Relaxed structures: BaCuSnSb

One point defect at a time was put into BaCuSnSb: Ba vacancy; Cu interstitial. The perfect cell has 32 atoms. Its lattice was held, and the atoms relaxed.

BaCuSnSb (P21/m), relaxed in r2SCAN:
{"group": "P2_1/m", "cell": {"a": 4.807, "b": 4.863, "c": 9.729, "beta": 104.3}, "sites": [["Ba", "2e", 0.1041, 0.75, 0.2081], ["Cu", "2e", 0.3174, 0.75, 0.6346], ["Sb", "2e", 0.4564, 0.75, 0.9139], ["Sn", "2e", 0.2511, 0.25, 0.5019]]}

BaCuSnSb (P21/m), relaxed in PBEsol:
{"group": "P2_1/m", "cell": {"a": 4.732, "b": 4.82, "c": 9.576, "beta": 104.3}, "sites": [["Ba", "2e", 0.1044, 0.75, 0.2089], ["Cu", "2e", 0.3172, 0.75, 0.6347], ["Sb", "2e", 0.4562, 0.75, 0.9126], ["Sn", "2e", 0.251, 0.25, 0.5016]]}

A neutral Ba vacancy in BaCuSnSb (P21/m), 32-atom cell, relaxed in r2SCAN:
31
Lattice="0 0 9.7258 9.6138 0 -4.8629 2.4035 9.427 -4.8629" pbc="T T T"
Sn 9.601 4.738 -6.081
Ba 7.202 7.488 -6.071
Ba 9.625 1.962 -3.647
Sn 7.214 4.704 -3.647
Cu 4.814 5.982 -3.647
Cu 9.648 5.984 -3.647
Sb 4.771 8.615 -3.647
Sb 9.641 8.612 -3.647
Sb 2.518 0.84 -1.171
Sb 7.105 0.816 -1.18
Cu 7.226 3.43 -1.231
Cu 2.383 3.45 -1.231
Sn 4.816 4.67 -1.156
Sn 9.601 4.738 -1.213
Ba 2.41 7.45 -1.21
Ba 7.202 7.488 -1.223
Ba 9.595 1.964 1.216
Sn 2.486 4.624 1.216
Sn 7.134 4.625 1.216
Cu 4.814 6.041 1.216
Cu 9.573 5.995 1.216
Sb 9.66 8.632 1.216
Sb 4.758 8.667 1.216
Sb 2.518 0.84 3.603
Sb 7.105 0.816 3.611
Sn 4.816 4.67 3.588
Ba 2.41 7.45 3.642
Cu 7.226 3.43 3.662
Cu 2.383 3.45 3.663
Ba 4.812 1.977 6.079
Sn 2.4 4.707 6.079

A neutral Ba vacancy in BaCuSnSb (P21/m), 32-atom cell, relaxed in PBEsol:
31
Lattice="0 0 9.639 9.4634 0 -4.8195 2.3658 9.2788 -4.8195" pbc="T T T"
Sn 9.454 4.67 -6.027
Ba 7.089 7.351 -6.025
Ba 9.473 1.937 -3.615
Sn 7.104 4.628 -3.615
Cu 4.738 5.887 -3.615
Cu 9.498 5.891 -3.615
Sb 4.691 8.465 -3.615
Sb 9.501 8.466 -3.615
Sb 2.499 0.837 -1.161
Sb 6.966 0.814 -1.168
Cu 2.341 3.395 -1.226
Cu 7.122 3.374 -1.225
Sn 4.74 4.599 -1.156
Sn 9.454 4.67 -1.202
Ba 2.374 7.328 -1.198
Ba 7.089 7.351 -1.204
Ba 9.447 1.942 1.205
Sn 2.438 4.547 1.205
Sn 7.029 4.542 1.205
Cu 4.739 5.946 1.205
Cu 9.414 5.908 1.205
Sb 4.682 8.526 1.205
Sb 9.519 8.493 1.205
Sb 2.499 0.837 3.571
Sb 6.966 0.814 3.578
Cu 2.341 3.395 3.636
Cu 7.122 3.374 3.635
Sn 4.74 4.599 3.566
Ba 2.374 7.328 3.607
Ba 4.735 1.962 6.024
Sn 2.357 4.64 6.024

A neutral Cu interstitial in BaCuSnSb (P21/m), 32-atom cell, relaxed in r2SCAN:
33
Lattice="0 0 9.7258 9.6138 0 -4.8629 2.4035 9.427 -4.8629" pbc="T T T"
Ba 7.209 7.524 -6.45
Sn 9.616 4.753 -6.079
Ba 9.646 1.995 -3.647
Sn 7.221 4.647 -3.647
Cu 4.886 5.993 -3.647
Cu 9.542 6.011 -3.647
Cu 7.215 7.273 -3.647
Sb 4.915 8.589 -3.647
Sb 9.509 8.606 -3.647
Sb 2.417 0.836 -1.207
Sb 7.191 0.831 -1.219
Cu 2.402 3.473 -1.214
Cu 7.212 3.465 -1.205
Sn 4.804 4.746 -1.209
Sn 9.616 4.753 -1.215
Ba 2.405 7.47 -1.214
Ba 7.209 7.524 -0.844
Ba 4.799 1.975 1.216
Ba 9.59 2.003 1.216
Sn 2.355 4.73 1.216
Sn 7.2 4.687 1.216
Cu 4.746 6.004 1.216
Cu 9.67 5.997 1.216
Sb 4.651 8.676 1.216
Sb 9.777 8.665 1.216
Sb 2.417 0.836 3.639
Sb 7.191 0.831 3.65
Cu 2.402 3.473 3.646
Cu 7.212 3.465 3.636
Sn 4.804 4.746 3.641
Ba 2.405 7.47 3.645
Ba 4.8 2.002 6.079
Sn 2.453 4.723 6.079

A neutral Cu interstitial in BaCuSnSb (P21/m), 32-atom cell, relaxed in PBEsol:
33
Lattice="0 0 9.639 9.4634 0 -4.8195 2.3658 9.2788 -4.8195" pbc="T T T"
Ba 7.096 7.406 -6.387
Sn 9.461 4.678 -6.025
Ba 9.497 1.968 -3.615
Sn 7.105 4.559 -3.615
Cu 4.801 5.899 -3.615
Cu 9.4 5.914 -3.615
Cu 7.101 7.181 -3.615
Sb 4.807 8.459 -3.615
Sb 9.392 8.472 -3.615
Sb 2.38 0.84 -1.204
Sb 7.077 0.826 -1.212
Cu 2.362 3.42 -1.205
Cu 7.102 3.401 -1.192
Sn 4.735 4.665 -1.2
Sn 9.461 4.678 -1.204
Ba 2.367 7.342 -1.203
Ba 7.096 7.406 -0.843
Ba 4.726 1.942 1.205
Ba 9.439 1.978 1.205
Sn 7.087 4.617 1.205
Sn 2.327 4.661 1.205
Cu 4.687 5.913 1.205
Cu 9.502 5.908 1.205
Sb 4.564 8.519 1.205
Sb 9.638 8.51 1.205
Sb 2.38 0.84 3.614
Sb 7.077 0.826 3.622
Cu 2.362 3.42 3.615
Cu 7.102 3.401 3.601
Sn 4.735 4.665 3.61
Ba 2.367 7.342 3.613
Ba 4.725 1.967 6.024
Sn 2.406 4.656 6.024
